Relaxed surfaces of La3GaO6 (Cmc21)

Miller indices refer to the conventional cell with roughly a = 9.4 Å, b = 11.8 Å, c = 5.7 Å. A slab's termination, or an adsorbate's site, needn't be the most stable one. Unless it was free, the lattice is the bulk crystal's, which may come from another functional.

A (110) slab (4 Ga, 12 La and 24 O atoms), relaxed in r2SCAN+rVV10:
40
Lattice="5.6716 0 0 0 7.5256 0 0 0 29.6526" pbc="T T F"
O 1.792 3.056 8.148
La 2.467 0.823 8.228
O 1.601 6.251 8.356
Ga 2.374 4.656 8.904
O 4.162 4.817 9.265
O 4.123 0.869 9.71
La 5.479 2.902 9.785
O 1.272 1.01 10.125
La 5.645 6.517 10.326
O 1.415 4.479 10.569
La 2.829 0.966 11.947
O 4.324 3.047 11.866
O 4.13 6.522 12.222
O 1.298 6.715 12.41
La 2.628 4.765 12.604
O 1.411 2.625 13.243
Ga 5.263 2.82 13.469
O 4.333 1.314 14.08
La 5.472 6.712 14.183
O 4.579 4.195 14.527
O 1.743 5.03 15.126
La 2.636 2.513 15.47
O 1.497 0.385 15.573
Ga 2.427 6.404 16.183
O 4.246 6.599 16.409
La 5.464 4.46 17.048
O 4.133 2.509 17.242
O 1.294 2.703 17.431
La 5.665 0.732 17.705
O 1.488 6.177 17.787
O 4.251 4.746 19.083
La 2.809 2.707 19.326
O 4.108 0.689 19.527
O 1.287 0.829 19.943
La 2.644 6.322 19.868
O 1.326 4.407 20.388
Ga 5.21 4.568 20.749
O 4.437 2.974 21.296
La 5.303 0.876 21.425
O 4.628 6.168 21.505

A (110) slab (6 Ga, 18 La and 36 O atoms), relaxed in r2SCAN+rVV10 with the first 26 atoms held:
60
Lattice="5.6716 0 0 0 7.5256 0 0 0 36.984" pbc="T T F"
O 4.324 1.333 14.039
La 5.452 6.726 14.192
O 4.541 4.203 14.501
O 1.706 5.021 15.151
La 2.617 2.499 15.46
O 1.488 0.365 15.613
Ga 2.406 6.376 16.228
O 4.228 6.593 16.4
La 5.452 4.472 17.028
O 4.124 2.519 17.244
O 1.288 2.73 17.411
La 5.664 0.724 17.717
O 1.488 6.119 17.843
O 4.324 4.804 19.141
La 2.828 2.673 19.267
O 4.124 0.668 19.573
O 1.288 0.878 19.74
La 2.617 6.451 19.956
O 1.392 4.33 20.584
Ga 5.242 4.547 20.756
O 4.324 3.032 21.371
La 5.452 0.899 21.524
O 4.541 5.902 21.833
O 1.706 6.72 22.483
La 2.617 4.197 22.792
O 1.488 2.064 22.945
O 1.786 3.065 8.143
La 2.456 0.827 8.221
O 1.587 6.259 8.355
Ga 2.363 4.666 8.902
O 4.152 4.831 9.251
O 4.11 0.876 9.706
La 5.466 2.912 9.767
O 1.258 1.018 10.117
La 5.634 6.522 10.327
O 1.403 4.485 10.567
O 4.313 3.068 11.841
La 2.821 0.976 11.934
O 4.117 6.53 12.22
O 1.286 6.726 12.418
La 2.616 4.777 12.607
O 1.399 2.63 13.244
Ga 5.249 2.842 13.444
Ga 2.414 0.555 23.54
O 4.234 0.767 23.74
La 5.452 6.146 24.377
O 4.122 4.197 24.566
O 1.281 4.393 24.764
O 1.477 0.329 25.143
La 5.657 2.421 25.051
O 4.239 6.438 26.417
La 2.798 4.401 26.657
O 4.094 2.38 26.867
La 2.63 0.486 27.217
O 1.275 2.521 27.278
O 1.317 6.092 27.733
Ga 5.198 6.257 28.082
O 4.423 4.664 28.629
O 4.621 0.332 28.841
La 5.291 2.57 28.763
